Relaxed structures from a DFT study of C2 adsorbed on Ru(0001) precovered with 13.8 O per nm²

They can include metastable forms and reference structures, such as a clean host or a free molecule. Learned potentials proposed many of the starting structures, and made any amorphous part.

A slab (C2O14Ru64), relaxed in rev-vdW-DF2 with the first 32 atoms held:
80
Lattice="10.8425 0 0 -5.4212 9.3898 0 0 0 22.5" pbc="T T F"
Ru 0 1.565 6
Ru 2.711 1.565 6
Ru 5.421 1.565 6
Ru 8.132 1.565 6
Ru -1.355 3.912 6
Ru 1.355 3.912 6
Ru 4.066 3.912 6
Ru 6.777 3.912 6
Ru -2.711 6.26 6
Ru 0 6.26 6
Ru 2.711 6.26 6
Ru 5.421 6.26 6
Ru -4.066 8.607 6
Ru -1.355 8.607 6
Ru 1.355 8.607 6
Ru 4.066 8.607 6
Ru 1.355 0.783 8.138
Ru 4.066 0.783 8.138
Ru 6.777 0.783 8.138
Ru 9.487 0.783 8.138
Ru 0 3.13 8.138
Ru 2.711 3.13 8.138
Ru 5.421 3.13 8.138
Ru 8.132 3.13 8.138
Ru -1.355 5.477 8.138
Ru 1.355 5.477 8.138
Ru 4.066 5.477 8.138
Ru 6.777 5.477 8.138
Ru -2.711 7.825 8.138
Ru 0 7.825 8.138
Ru 2.711 7.825 8.138
Ru 5.421 7.825 8.138
Ru -1.36 3.847 10.206
Ru 1.334 3.909 10.246
Ru 0.003 1.569 10.26
Ru 2.684 1.579 10.257
Ru 5.435 1.572 10.261
Ru 8.111 1.558 10.265
Ru 4.065 3.933 10.266
Ru 6.767 3.941 10.27
Ru -2.737 6.276 10.258
Ru 0.005 6.305 10.287
Ru 2.711 6.28 10.251
Ru 5.423 6.255 10.269
Ru -4.082 8.608 10.259
Ru -1.345 8.614 10.265
Ru 1.338 8.618 10.251
Ru 4.049 8.61 10.269
Ru -1.322 5.418 12.309
Ru 4.055 0.882 12.438
Ru 1.347 5.493 12.399
Ru 6.742 0.744 12.505
Ru 1.347 0.794 12.478
Ru 9.472 0.785 12.474
Ru 0.01 3.144 12.456
Ru 8.099 3.111 12.472
Ru 2.691 3.173 12.47
Ru 5.427 3.17 12.478
Ru 4.063 5.501 12.5
Ru 2.635 7.798 12.487
Ru 5.412 7.817 12.488
Ru -2.697 7.863 12.457
Ru 6.852 5.529 12.665
Ru -0.086 7.701 12.664
O -1.357 3.903 13.628
O 8.114 1.542 13.683
O -0.014 1.579 13.674
O 2.686 1.612 13.675
O 5.415 1.598 13.678
O 4.058 3.932 13.686
O 6.779 3.881 13.735
O 1.316 3.982 13.676
O 2.634 6.25 13.7
O 5.39 6.289 13.747
O -4.074 8.618 13.681
O 1.312 8.575 13.743
O 4.025 8.597 13.657
O -1.41 8.804 13.688
C -2.491 6.302 13.8
C -1.173 6.515 14.016

A slab (C2O14Ru64), relaxed in rev-vdW-DF2 with the first 32 atoms held:
80
Lattice="10.8425 0 0 -5.4212 9.3898 0 0 0 22.5" pbc="T T F"
Ru 0 1.565 6
Ru 2.711 1.565 6
Ru 5.421 1.565 6
Ru 8.132 1.565 6
Ru -1.355 3.912 6
Ru 1.355 3.912 6
Ru 4.066 3.912 6
Ru 6.777 3.912 6
Ru -2.711 6.26 6
Ru 0 6.26 6
Ru 2.711 6.26 6
Ru 5.421 6.26 6
Ru -4.066 8.607 6
Ru -1.355 8.607 6
Ru 1.355 8.607 6
Ru 4.066 8.607 6
Ru 1.355 0.783 8.138
Ru 4.066 0.783 8.138
Ru 6.777 0.783 8.138
Ru 9.487 0.783 8.138
Ru 0 3.13 8.138
Ru 2.711 3.13 8.138
Ru 5.421 3.13 8.138
Ru 8.132 3.13 8.138
Ru -1.355 5.477 8.138
Ru 1.355 5.477 8.138
Ru 4.066 5.477 8.138
Ru 6.777 5.477 8.138
Ru -2.711 7.825 8.138
Ru 0 7.825 8.138
Ru 2.711 7.825 8.138
Ru 5.421 7.825 8.138
Ru 2.701 1.572 10.238
Ru 8.127 1.573 10.245
Ru 6.779 3.925 10.247
Ru 1.344 8.601 10.248
Ru -0.009 1.57 10.259
Ru 5.41 1.577 10.294
Ru -1.358 3.916 10.263
Ru 1.35 3.918 10.266
Ru 4.065 3.912 10.278
Ru -2.716 6.264 10.261
Ru -0.007 6.265 10.268
Ru 2.703 6.265 10.26
Ru 5.414 6.261 10.267
Ru -4.074 8.607 10.266
Ru -1.357 8.609 10.253
Ru 4.057 8.61 10.267
Ru 4.091 0.802 12.41
Ru 6.737 0.791 12.401
Ru 8.115 3.107 12.441
Ru 1.339 0.777 12.468
Ru 9.468 0.783 12.478
Ru -0.011 3.129 12.474
Ru 2.722 3.113 12.477
Ru 5.412 3.056 12.457
Ru -1.368 5.482 12.481
Ru 1.354 5.481 12.484
Ru 4.048 5.465 12.548
Ru 6.772 5.493 12.475
Ru -2.704 7.834 12.487
Ru 2.691 7.835 12.486
Ru 5.41 7.826 12.475
Ru -0.004 7.867 12.467
O 6.774 3.887 13.638
O 2.729 1.519 13.668
O -0.012 1.571 13.685
O 8.049 1.56 13.665
O -1.381 3.902 13.67
O 1.345 3.901 13.682
O -2.71 6.263 13.696
O -0.01 6.286 13.671
O 2.676 6.285 13.719
O 5.434 6.275 13.701
O -4.069 8.607 13.682
O 4.053 8.611 13.684
O -1.33 8.676 13.68
O 1.316 8.68 13.685
C 4.072 3.906 13.795
C 4.614 2.985 14.59
